Relaxed structures: amorphous SiO2/HfO2 with an oxide layer of 75% Al and 25% U

Each slab has the added oxide between SiO2 below and HfO2 above. Learned potentials melted, quenched and relaxed it. DFT then relaxed only its middle, for up to 12 steps.

A slab (Al6Hf24O111Si24U2), relaxed in r2SCAN:
167
Lattice="10.5 0 0 0 10.5 0 0 0 29" pbc="T T F"
O 7.251 0.693 5.309
O 0.292 7.362 5.34
O 4.544 0.043 5.392
O 9.718 9.804 5.424
O 3.735 7.748 5.534
O 1.915 9.595 5.464
O 5.562 2.706 5.782
O 0.119 4.393 5.757
Si 5.759 1.071 5.946
Si 0.486 8.895 5.909
Si 3.477 9.357 5.915
Si 8.717 0.44 6.04
O 9.642 1.796 6.039
O 4.323 5.068 6.039
Si 0.344 5.976 6.236
Si 3.5 6.407 6.496
Si 5.507 4.121 6.654
O 1.92 6.02 6.713
Si 10.071 3.192 6.751
O 6.832 5.11 6.786
O 9.479 6.137 7.165
O 5.866 0.78 7.542
O 8.721 3.647 7.516
O 0.529 8.757 7.543
O 3.595 9.379 7.543
O 8.28 10.356 7.512
Si 8.234 5.179 7.653
O 4.152 6.838 7.923
O 6.113 8.684 7.928
O 0.654 3.058 7.967
O 5.189 3.599 8.162
Si 6.819 10.139 8.195
Si 4.563 8.34 8.347
O 0.574 0.648 8.539
Si 0.458 9.596 8.915
O 7.766 5.53 9.161
Si 0.496 2.076 9.261
O 9.428 9.092 9.314
Si 5.521 3.341 9.738
O 6.711 10.34 9.811
O 9.53 1.84 9.916
O 4.647 8.61 9.942
O 7.02 2.776 10.062
O 4.345 2.34 10.275
O 1.659 2.435 10.313
O 1.169 9.438 10.393
O 9.551 6.741 10.54
O 7.274 7.98 10.54
Si 8.883 8.214 10.522
O 5.377 4.7 10.624
Si 8.506 5.512 10.618
Si 6.067 9.06 10.596
Si 8.483 2.694 10.797
O 9.275 4.12 10.75
Si 3.015 2.639 11.174
O 3.137 4.173 11.741
O 9.367 8.986 11.849
Si 4.449 5.14 11.876
O 4.219 6.734 11.924
Si 0.419 9.546 11.869
O 7.604 5.589 11.97
O 5.777 9.348 12.159
O 8.403 2.161 12.308
O 2.99 1.62 12.43
O 0.198 0.468 12.555
O 1.173 8.438 12.788
Al 9.213 1.019 13.298
O 5.376 1.163 13.427
O 5.155 5.074 13.394
O 9.668 6.168 13.443
Si 8.037 5.992 13.495
Si 6.146 10.263 13.466
Hf 5.059 7.293 13.668
O 7.755 10.399 13.719
Si 3.813 1.573 13.834
O 7.156 7.297 13.883
U 0.954 7.005 14.232
O 3.26 8.074 14.252
O 1.729 5.234 14.384
O 3.826 3.009 14.522
O 7.689 4.847 14.646
O 5.494 9.303 14.605
O 3.23 0.473 14.857
O 9.618 0.891 15.073
O 10.046 8.112 15.095
Al 3.814 9.414 15.247
Hf 5.073 4.293 15.346
Hf 8.761 9.599 15.462
O 4.887 6.502 15.572
O 6.144 2.741 16.024
Al 8.708 4.389 15.97
O 10.256 5.296 15.992
Al 1.503 4.572 16.11
O 1.857 7.239 16.266
O 3.305 4.711 16.411
O 8.851 2.849 16.772
O 7.333 9.934 16.761
O 1.208 3.006 16.864
O 3.958 8.911 16.929
O 9.913 9.815 17.104
Hf 10.351 1.407 17.22
Hf 6.781 1.379 17.276
U 3.58 6.73 17.277
O 5.566 5.031 17.422
O 1.728 0.423 17.609
O 8.239 5.087 17.558
O 4.95 0.624 17.698
O 1.437 5.439 17.815
Hf 9.998 6.311 17.898
Al 3.292 1.042 18.086
Al 6.866 6.216 18.133
O 8.179 7.505 18.058
O 8.564 1.117 18.348
O 5.514 7.385 18.369
O 3.361 2.657 18.713
Hf 4.999 9.264 18.845
Hf 8.667 9.455 18.768
O 6.64 2.642 18.886
Hf 1.617 3.8 18.928
O 2.949 7.785 18.896
O 0.044 7.92 18.861
Hf 1.446 9.301 18.949
O 10.469 2.581 19.028
Hf 8.588 3.411 18.999
Hf 5.042 3.934 19.031
O 10.075 5.042 19.437
O 3.394 5.085 19.449
O 6.762 10.017 19.415
O 3.304 10.355 19.475
O 6.778 5.151 19.572
O 10.365 10.379 19.559
O 1.547 3.896 21.112
O 5.046 3.894 21.11
O 8.543 3.897 21.113
O 1.548 9.147 21.109
O 5.045 9.143 21.111
O 8.544 9.146 21.108
O 1.547 1.173 21.305
O 5.045 1.17 21.305
O 8.545 1.173 21.304
O 1.545 6.422 21.303
O 5.045 6.419 21.305
O 8.545 6.421 21.304
Hf 3.295 0.056 21.596
Hf 6.795 0.056 21.595
Hf 10.295 0.059 21.592
Hf 3.294 5.305 21.593
Hf 6.794 5.305 21.596
Hf 10.294 5.307 21.596
Hf 1.547 2.642 22.696
Hf 5.046 2.641 22.694
Hf 8.546 2.641 22.695
Hf 1.546 7.892 22.692
Hf 5.046 7.889 22.694
Hf 8.546 7.892 22.692
O 3.295 1.492 23.122
O 6.796 1.492 23.121
O 10.295 1.494 23.12
O 3.296 3.933 23.067
O 6.793 3.932 23.068
O 10.295 3.935 23.069
O 3.294 6.741 23.118
O 6.795 6.742 23.121
O 10.295 6.745 23.12
O 3.295 9.182 23.068
O 6.796 9.183 23.067
O 10.294 9.185 23.061

A slab (Al6Hf24O111Si24U2), relaxed in r2SCAN:
167
Lattice="10.5 0 0 0 10.5 0 0 0 29" pbc="T T F"
O 6.674 5.241 5.332
O 9.338 4.465 5.472
O 5.724 2.921 5.576
O 8.583 6.984 5.561
O 5.652 0.36 5.705
O 0.932 2.723 5.848
O 3.814 4.537 5.787
O 0.122 8.522 5.803
O 7.84 9.416 5.8
O 1.144 0.239 6.046
Si 5.435 4.437 6.031
Si 8.158 5.497 5.961
O 5.369 8.294 5.952
O 3.397 1.702 6.139
O 3.029 6.829 6.168
Si 9.041 8.372 6.218
Si 5.002 1.686 6.322
Si 0.051 3.935 6.426
Si 6.322 9.556 6.366
Si 1.845 1.586 6.549
O 1.177 5.092 6.648
Si 2.759 5.348 6.75
O 2.973 9.179 6.693
Si 1.333 9.261 6.65
Si 4.019 7.942 6.784
O 5.596 4.886 7.593
O 8.157 5.403 7.589
O 9.838 3.473 7.821
O 8.956 8.503 7.839
O 5.412 1.902 7.867
O 6.14 9.698 7.983
O 1.737 1.59 8.168
O 4.577 7.365 8.22
O 0.969 8.95 8.207
O 3.217 5.222 8.332
Si 8.679 4.283 8.639
Si 4.744 5.787 8.646
O 9.903 0.354 8.901
Si 9.995 9.21 8.852
O 7.448 3.324 9.097
Si 6.164 2.317 9.241
Si 0.891 1.056 9.441
Si 5.778 9.912 9.548
O 4.176 9.715 9.831
O 6.413 0.868 9.939
O 9.302 4.807 10.008
O 5.115 3.092 10.169
O 5.024 5.653 10.212
O 1.677 10.366 10.22
O 6.523 8.82 10.447
O 9.847 8.777 10.38
O 1.046 2.325 10.488
Si 2.856 9.378 10.732
O 2.305 7.838 10.844
O 8.079 6.893 10.868
Si 4.636 4.316 11.082
Si 9.242 5.845 11.217
O 3.031 4.119 11.334
O 0.258 6.268 11.44
Si 2.188 2.728 11.608
Si 7.261 8.056 11.636
O 3.415 1.662 11.748
Si 9.84 9.355 11.908
Si 1.369 7.278 12.079
O 10.027 0.434 12.152
O 3.117 9.679 12.299
O 5.546 4.458 12.427
O 8.322 9.056 12.426
O 8.082 2.662 12.636
O 8.65 5.253 12.645
O 0.479 8.522 12.682
Si 3.85 0.521 12.823
O 6.375 7.618 12.894
O 5.393 0.13 12.984
O 1.381 2.777 13.022
O 2.124 6.523 13.273
U 9.525 1.9 13.597
U 7.154 4.553 13.783
O 3.14 1.014 14.224
Hf 6.174 9.203 14.233
Al 1.912 2.349 14.782
O 6.126 3.341 14.804
O 8.964 3.645 14.839
Al 1.574 5.827 14.754
O 8.098 1.081 14.886
O 0.323 1.422 14.899
O 4.753 8.197 14.969
O 1.379 4.037 15.266
O 10.448 6.13 15.254
O 5.431 0.592 15.556
O 7.261 5.663 15.561
Al 10.214 4.514 15.74
O 7.42 8.974 15.749
Al 3.711 0.571 15.93
O 2.692 6.297 16.055
Al 3.533 7.851 16.064
Hf 6.824 1.82 16.175
O 2.826 9.477 16.309
O 2.679 1.965 16.369
O 9.565 4.361 17.387
Hf 7.786 5.418 17.441
O 6.839 3.584 17.515
Hf 8.002 9.3 17.541
O 9.602 10.454 17.46
O 4.077 3.84 17.744
O 4.172 0.615 17.829
O 6.999 0.633 17.774
O 8.728 7.323 17.797
O 3.834 7.553 17.826
Hf 2.79 5.402 18.001
Al 2.922 2.274 18.15
Hf 2.706 9.623 18.329
O 1.716 3.621 18.48
O 1.75 0.876 18.699
O 6.348 5.826 18.834
O 1.042 6.008 18.816
O 6.412 8.964 18.929
O 1.025 8.872 18.988
Hf 10.366 0.339 19.182
Hf 5.485 3.785 19.213
Hf 10.426 4.036 19.233
Hf 5.592 0.525 19.295
Hf 5.204 7.441 19.321
Hf 10.127 7.398 19.264
O 9.636 2.215 19.619
O 3.954 2.239 19.718
O 3.889 5.692 19.71
O 6.49 2.197 19.765
O 9.133 5.593 19.773
O 3.996 9.228 19.809
O 9.101 9.21 19.765
O 5.134 0.424 21.39
O 10.385 0.433 21.394
O 5.128 3.928 21.385
O 10.379 3.942 21.391
O 5.135 7.423 21.393
O 10.387 7.447 21.402
O 2.604 0.431 21.587
O 7.854 0.432 21.59
O 2.598 3.931 21.578
O 7.851 3.937 21.585
O 2.605 7.434 21.59
O 7.857 7.436 21.597
Hf 3.715 2.182 21.867
Hf 8.964 2.186 21.871
Hf 3.719 5.68 21.868
Hf 8.969 5.686 21.881
Hf 3.72 9.181 21.873
Hf 8.973 9.186 21.885
Hf 1.131 0.435 22.979
Hf 6.38 0.429 22.978
Hf 1.131 3.934 22.974
Hf 6.376 3.93 22.973
Hf 1.136 7.436 22.985
Hf 6.382 7.428 22.981
O 5.079 2.181 23.344
O 10.33 2.193 23.345
O 5.083 5.673 23.347
O 2.274 2.185 23.397
O 7.521 2.182 23.396
O 2.28 5.68 23.396
O 7.526 5.679 23.406
O 10.338 5.69 23.355
O 2.28 9.186 23.402
O 5.085 9.177 23.351
O 7.526 9.182 23.408
O 10.336 9.194 23.366

A slab (Al6Hf24O111Si24U2), relaxed in r2SCAN:
167
Lattice="10.5 0 0 0 10.5 0 0 0 29" pbc="T T F"
O 4.896 7.964 5.25
O 9.456 5.36 5.254
O 6.75 5.894 5.276
O 4.37 0.25 5.55
O 1.628 4.806 5.636
O 0.571 7.324 5.55
O 4.18 5.397 5.708
O 2.514 9.02 5.652
Si 5.356 6.507 5.869
O 6.089 2.103 6.017
O 3.513 2.834 5.995
Si 0.357 5.767 5.989
Si 4.083 9.208 5.974
O 0.042 10.028 6.004
Si 8.049 5.33 6.081
Si 1.043 8.726 6.211
Si 3.06 4.377 6.309
Si 4.574 1.642 6.368
O 7.927 3.803 6.589
O 8.487 1.21 6.786
Si 7.349 2.369 6.997
Si 9.803 0.37 7.208
O 8.207 6.273 7.401
O 5.62 6.753 7.452
O 0.142 5.611 7.61
O 4.476 9.098 7.555
O 1.114 8.47 7.803
O 0.369 1.413 7.913
O 2.906 4.525 7.932
O 4.504 1.344 7.973
O 9.441 9.755 8.337
Si 4.758 7.742 8.389
O 6.78 2.412 8.534
Si 9.351 6.058 8.515
O 3.315 7.041 8.555
Si 0.017 8.71 8.961
Si 2.772 5.643 9.101
Si 5.416 1.893 9.174
O 9.645 7.406 9.313
Si 0.74 1.737 9.485
O 8.742 4.979 9.591
O 5.019 3.354 9.674
O 2.026 0.811 9.81
O 5.41 8.036 9.835
O 1.347 5.791 9.894
O 1.04 3.269 9.978
O 0.751 9.11 10.33
O 5.442 0.886 10.408
O 3.654 5.207 10.38
O 10.039 1.265 10.458
O 3.333 9.238 10.814
Si 4.229 3.797 10.947
Si 1.007 4.603 10.946
Si 1.959 10.062 10.852
Si 8.629 4.559 11.165
Si 4.721 8.547 11.224
O 7.768 0.391 11.308
O 8.294 2.981 11.364
O 3.398 2.544 11.503
Si 8.91 1.481 11.59
O 10.128 4.797 11.721
Si 6.229 0.485 11.78
O 7.681 5.473 12.116
O 5.679 9.497 12.093
O 2.012 4.538 12.247
O 5.069 4.474 12.205
O 4.421 7.284 12.207
O 1.659 0.064 12.342
Al 2.419 2.918 12.866
O 6.093 1.471 13.038
O 9.478 1.14 13.081
U 3.964 5.684 13.37
Al 0.602 0.673 13.526
Si 7.523 5.339 13.751
O 1.224 2.281 13.938
O 3.59 3.468 14.019
O 7.604 3.787 14.14
O 2.533 6.616 14.141
O 5.953 5.724 14.276
Al 6.655 2.372 14.398
O 8.465 6.309 14.611
O 3.86 10.267 14.951
O 0.674 0.071 15.168
O 0.892 4.554 15.438
O 8.637 9.289 15.422
Si 3.907 3.379 15.608
O 7.525 1.576 15.711
O 5.43 2.816 15.678
Al 1.029 2.872 15.668
O 3.961 4.989 15.873
Hf 9.192 0.522 15.973
Hf 1.269 6.348 15.964
O 2.725 2.453 16.243
O 6.296 7.489 16.229
Hf 8.272 7.556 16.251
O 2.474 8.086 16.345
U 2.796 10.34 16.357
Hf 5.899 5.655 16.58
O 10.318 2.198 16.762
O 10.257 7.145 16.925
O 7.794 5.616 17.404
O 1.487 0.234 17.631
Hf 6.56 2.096 17.597
O 4.964 0.975 17.664
O 1.913 5.798 17.744
O 8.502 0.658 17.89
O 5.65 3.873 18.037
O 4.753 6.33 18.068
O 3.789 9.325 18.14
Hf 3.098 7.487 18.226
O 8.474 8.321 18.187
Al 9.672 2.288 18.49
O 8.079 3.104 18.643
Al 10.122 7.783 18.745
O 1.372 8.306 18.911
O 10.368 3.836 19.064
Hf 8.351 5.021 19.244
Hf 4.877 10.477 19.448
O 3.075 3.756 19.529
Hf 1.487 4.838 19.515
Hf 4.739 4.918 19.521
Hf 8.038 9.867 19.493
O 6.26 9.056 19.605
Hf 1.151 10.227 19.622
O 6.574 1.137 19.793
O 10.237 1.213 19.83
O 9.987 6.299 19.778
O 2.984 0.659 20.028
O 6.615 5.735 19.994
O 3.088 6.352 20.006
O 9.91 9.145 19.957
O 1.298 5.081 21.614
O 4.805 5.082 21.616
O 8.299 5.079 21.618
O 1.298 10.331 21.614
O 4.808 10.331 21.616
O 8.299 10.329 21.619
O 1.297 2.355 21.807
O 4.8 2.356 21.809
O 8.297 2.354 21.815
O 1.3 7.606 21.806
O 4.802 7.606 21.81
O 8.3 7.605 21.812
Hf 3.05 1.242 22.098
Hf 6.549 1.239 22.103
Hf 10.047 1.239 22.101
Hf 3.05 6.492 22.098
Hf 6.551 6.489 22.102
Hf 10.049 6.49 22.1
Hf 1.299 3.826 23.196
Hf 4.8 3.825 23.199
Hf 8.299 3.825 23.201
Hf 1.301 9.076 23.197
Hf 4.803 9.076 23.199
Hf 8.302 9.075 23.201
O 3.048 2.678 23.622
O 6.547 2.675 23.629
O 10.05 2.677 23.626
O 3.048 5.118 23.568
O 6.549 5.116 23.575
O 10.048 5.118 23.573
O 3.051 7.928 23.624
O 6.551 7.925 23.628
O 10.053 7.927 23.624
O 3.051 10.368 23.567
O 6.55 10.366 23.577
O 10.05 10.368 23.574

A slab (Al6Hf24O111Si24U2), relaxed in r2SCAN:
167
Lattice="10.5 0 0 0 10.5 0 0 0 29" pbc="T T F"
O 3.771 7.743 5.287
O 9.585 5.311 5.391
O 9.465 2.635 5.514
O 9.933 0.17 5.565
O 1.26 6.575 5.564
O 5.697 9.625 5.568
O 1.648 9.165 5.665
O 7.476 1.032 5.928
O 9.752 8.157 5.944
Si 2.315 7.725 5.984
Si 10.224 6.617 6.129
O 6.062 6.858 6.058
Si 5.131 8.196 6.074
Si 9.016 1.282 6.282
O 4.958 1.707 6.264
Si 9.757 3.975 6.319
Si 0.182 9.459 6.281
Si 6.038 0.501 6.391
O 5.662 4.224 6.633
O 0.708 3.971 7.036
Si 4.71 3.021 7.202
O 3.136 3.356 7.231
Si 5.891 5.716 7.232
O 8.655 4.036 7.508
O 2.402 7.455 7.594
O 4.741 8.423 7.645
O 9.818 6.382 7.7
O 9.345 1.273 7.902
O 0.458 9.829 7.857
O 6.136 0.165 7.95
Si 1.774 3.389 8.101
O 4.539 5.926 8.124
O 7.151 5.95 8.221
Si 8.667 5.42 8.341
Si 3.788 7.325 8.4
O 1.317 1.88 8.532
Si 0.189 0.711 8.691
O 5.104 2.772 8.747
O 1.925 4.285 9.462
Si 6.256 10.33 9.536
O 3.308 7.901 9.802
O 9.201 5.28 9.884
O 7.819 10.44 9.991
O 10.393 0.263 10.228
O 5.255 0.812 10.322
Si 4.752 2.341 10.277
O 5.899 8.896 10.3
O 3.153 2.369 10.631
Si 2.056 3.523 10.911
Si 8.989 0.275 11.029
O 4.288 5.929 11.063
O 0.562 2.954 11.179
O 7.016 5.502 11.154
Si 3.38 7.2 11.218
O 5.457 3.244 11.37
Si 8.562 5.483 11.353
O 8.707 1.797 11.534
Al 5.52 4.916 11.727
Si 5.686 8.862 11.911
O 2.056 7.171 12.087
Si 9.818 2.788 12.169
O 2.44 4.395 12.232
O 4.108 8.439 12.196
O 9.001 4.19 12.396
O 9.149 6.592 12.392
O 8.937 9.934 12.477
O 6.501 7.688 12.679
O 6.031 10.222 12.681
O 2.196 0.969 13.096
O 5.464 5.315 13.443
Al 7.501 10.436 13.487
O 10.316 2.181 13.574
O 0.962 8.999 13.662
Si 2.215 4.825 13.789
Hf 2.677 8.103 13.772
Si 6.049 6.717 13.906
O 0.65 4.88 14.102
Hf 9.385 5.66 14.177
Al 9.826 8.994 14.157
O 2.762 6.219 14.422
U 1.322 1.155 14.623
O 7.703 1.275 14.591
O 2.893 3.535 14.627
O 4.972 7.57 14.817
O 7.998 9.291 14.775
O 7.339 6.462 14.893
O 9.712 7.435 15.157
O 3.053 9.79 15.151
O 6.079 3.343 15.292
O 10.13 10.443 15.263
Al 7.763 2.826 15.42
O 8.903 4.112 15.423
Al 8.564 0.362 15.964
O 0.705 2.177 16.11
U 4.359 3.347 16.167
Hf 7.989 7.847 16.331
Al 4.798 7.044 16.476
Si 3.481 9.935 16.705
O 8.475 1.937 16.848
O 4.391 5.361 16.791
O 4.635 0.592 16.945
O 2.886 2.86 17.306
O 4.018 8.463 17.275
O 8.225 9.72 17.259
O 6.253 7.446 17.412
Hf 9.943 3.23 17.477
O 2.146 10.419 17.524
O 5.448 2.929 17.864
O 8.75 4.594 18.103
O 8.883 7.477 18.117
O 1.067 4.616 18.166
O 1.514 7.787 18.235
Hf 5.206 0.963 18.938
O 0.207 2.337 19.139
Hf 2.044 3.103 19.181
Hf 1.781 6.17 19.244
Hf 5.194 8.325 19.249
Hf 8.481 9.18 19.228
Hf 1.764 9.422 19.208
O 6.517 9.956 19.234
Hf 8.512 5.945 19.419
O 10.338 9.805 19.497
O 3.909 9.924 19.468
Hf 5.295 3.967 19.591
O 3.301 4.686 19.584
O 3.645 2.049 19.847
O 6.733 5.139 19.796
O 6.514 2.174 19.904
O 3.513 7.298 19.882
O 7.118 7.594 19.925
O 10.436 6.488 20.016
O 1.687 3.382 21.502
O 5.193 3.381 21.496
O 8.691 3.382 21.499
O 1.692 8.633 21.512
O 5.194 8.633 21.512
O 8.695 8.636 21.514
O 1.691 0.855 21.7
O 5.192 0.854 21.699
O 8.692 0.854 21.707
O 1.693 6.107 21.7
O 5.193 6.107 21.695
O 8.692 6.109 21.701
Hf 3.442 1.971 21.983
Hf 6.942 1.97 21.984
Hf 10.441 1.972 21.988
Hf 3.443 7.224 21.993
Hf 6.942 7.225 21.992
Hf 10.443 7.225 21.994
Hf 1.692 4.635 23.086
Hf 5.192 4.634 23.081
Hf 8.69 4.634 23.084
Hf 1.692 9.889 23.095
Hf 5.191 9.888 23.096
Hf 8.692 9.886 23.099
O 3.442 0.538 23.517
O 6.939 0.535 23.52
O 10.443 0.537 23.521
O 3.443 3.342 23.452
O 6.941 3.34 23.453
O 10.438 3.342 23.459
O 3.444 5.783 23.514
O 6.94 5.781 23.514
O 10.442 5.782 23.514
O 3.442 8.595 23.466
O 6.943 8.592 23.468
O 10.445 8.594 23.47

A slab (Al6Hf24O111Si24U2), relaxed in r2SCAN:
167
Lattice="10.5 0 0 0 10.5 0 0 0 29" pbc="T T F"
O 0.125 0.099 5.181
O 0.422 7.996 5.238
O 2.744 9.601 5.388
O 8.546 9.056 5.484
O 8.246 1.367 5.605
Si 1.164 9.407 5.646
O 8.871 6.288 5.748
O 7.656 3.997 5.79
Si 9.131 0.048 5.888
Si 9.46 7.758 5.968
O 4.395 0.877 6.338
O 6.388 6.367 6.325
O 4.925 8.612 6.403
Si 7.702 5.45 6.524
Si 7.792 2.586 6.595
Si 3.871 9.848 6.573
O 3.899 6.18 7.045
O 3.931 3.467 7.149
Si 5.206 7.167 7.086
O 6.352 2.299 7.249
O 1.158 9.436 7.258
Si 4.771 2.083 7.381
O 9.299 10.493 7.517
O 9.624 7.905 7.604
O 8.867 2.793 7.806
Si 3.706 4.853 7.981
O 7.91 5.144 8.13
Si 10.282 9.322 8.065
O 3.472 9.816 8.16
O 2.251 5.004 8.68
O 5.641 7.363 8.65
O 4.45 1.598 8.894
Si 8.786 3.986 8.917
O 10.288 4.386 9.301
O 4.667 5.071 9.284
Si 4.259 0.061 9.427
O 0.049 9.469 9.609
Si 1.07 5.278 9.741
Si 4.952 6.567 9.888
O 0.6 6.735 10.145
O 7.98 3.464 10.225
O 5.675 10.193 10.151
O 3.721 7.548 10.344
O 8.414 0.122 10.682
O 7.316 8.271 10.724
O 3.137 10.189 10.707
Si 9.881 9.957 10.995
O 1.764 4.698 11.093
Si 7.025 9.834 11.074
O 5.77 6.316 11.233
O 2.566 2.229 11.251
O 8.258 5.782 11.286
O 0.523 0.545 11.484
Si 3.308 8.499 11.584
Si 2.103 0.732 11.668
Si 7.979 4.22 11.652
Si 7.202 6.953 11.653
Al 0.397 7.352 11.78
Si 2.448 3.647 12.036
O 9.752 8.69 11.972
O 1.859 8.252 12.109
O 9.247 3.747 12.549
O 6.609 3.99 12.474
O 3.85 4.191 12.629
O 4.381 8.694 12.737
O 6.881 10.015 12.673
O 0.155 6.03 12.918
O 2.622 0.459 13.13
O 1.282 3.49 13.244
O 7.316 7.244 13.214
Si 5.261 3.65 13.303
Si 10.435 4.533 13.316
O 5.077 2.07 13.359
Al 7.308 8.835 13.863
Al 3.879 1.139 14.097
Al 4.302 8.553 14.494
O 5.389 4.272 14.825
O 3.938 6.764 14.785
O 10.142 4.268 14.938
O 6.04 8.58 15.169
O 8.458 8.904 15.223
O 4.542 10.446 15.165
O 10.358 0.946 15.297
O 2.728 8.873 15.274
O 2.754 1.743 15.384
Hf 0.909 2.592 15.384
O 2.321 4.495 15.581
O 0.386 6.874 15.699
U 3.813 5.428 16.206
Al 9.906 5.575 16.171
Al 1.617 7.889 16.217
O 6.29 1.978 16.252
O 8.124 5.614 16.325
Hf 2.714 0.035 16.513
Hf 9.634 10.004 16.489
Hf 7.383 7.538 16.555
Hf 5.992 10.322 16.743
U 6.671 3.797 16.778
O 5.608 6.075 16.847
O 1.034 9.437 16.877
O 7.929 0.275 17.217
O 0.842 2.515 17.28
O 4.688 3.724 17.437
O 8.409 3.204 17.488
O 2.714 7.201 17.462
O 9.098 8.041 17.645
O 4.256 10.088 17.667
O 10.32 5.072 17.809
O 6.45 8.666 17.771
O 9.958 0.454 18.447
O 2.611 4.537 18.364
O 2.451 0.845 18.492
Si 1.109 4.87 18.829
O 6.09 0.83 18.902
Hf 0.802 1.69 19.037
O 6.614 4.277 18.973
Hf 8.06 0.52 19.262
Hf 8.755 4.159 19.323
Hf 4.476 4.259 19.516
Hf 2.592 7.639 19.455
O 0.971 8.732 19.481
Hf 4.231 0.563 19.551
O 0.429 3.592 19.604
Hf 9.79 7.757 19.57
O 1.031 6.24 19.692
O 8.746 5.993 20.048
O 8.589 2.304 20.086
O 3.704 2.497 20.086
O 3.753 5.996 20.104
O 3.557 9.308 20.14
O 8.554 9.313 20.124
O 4.795 0.676 21.756
O 10.048 0.677 21.768
O 4.796 4.183 21.761
O 10.047 4.18 21.769
O 4.795 7.676 21.758
O 10.048 7.674 21.768
O 2.266 4.18 21.948
O 2.269 0.676 21.954
O 7.52 0.677 21.958
O 7.521 4.178 21.958
O 2.265 7.673 21.954
O 7.52 7.678 21.96
Hf 3.385 2.429 22.236
Hf 8.638 2.427 22.248
Hf 3.386 5.927 22.241
Hf 3.383 9.425 22.238
Hf 8.638 5.929 22.252
Hf 8.636 9.428 22.25
Hf 0.803 0.675 23.349
Hf 6.046 0.676 23.343
Hf 0.804 4.176 23.35
Hf 6.05 4.177 23.346
Hf 6.045 7.677 23.346
Hf 0.801 7.674 23.352
O 4.753 2.428 23.71
O 10.007 2.427 23.723
O 4.752 5.936 23.719
O 10.005 5.933 23.729
O 4.753 9.428 23.711
O 10.009 9.429 23.721
O 1.95 2.429 23.765
O 7.194 2.427 23.77
O 1.95 5.922 23.772
O 7.193 5.926 23.774
O 1.951 9.424 23.771
O 7.194 9.428 23.774
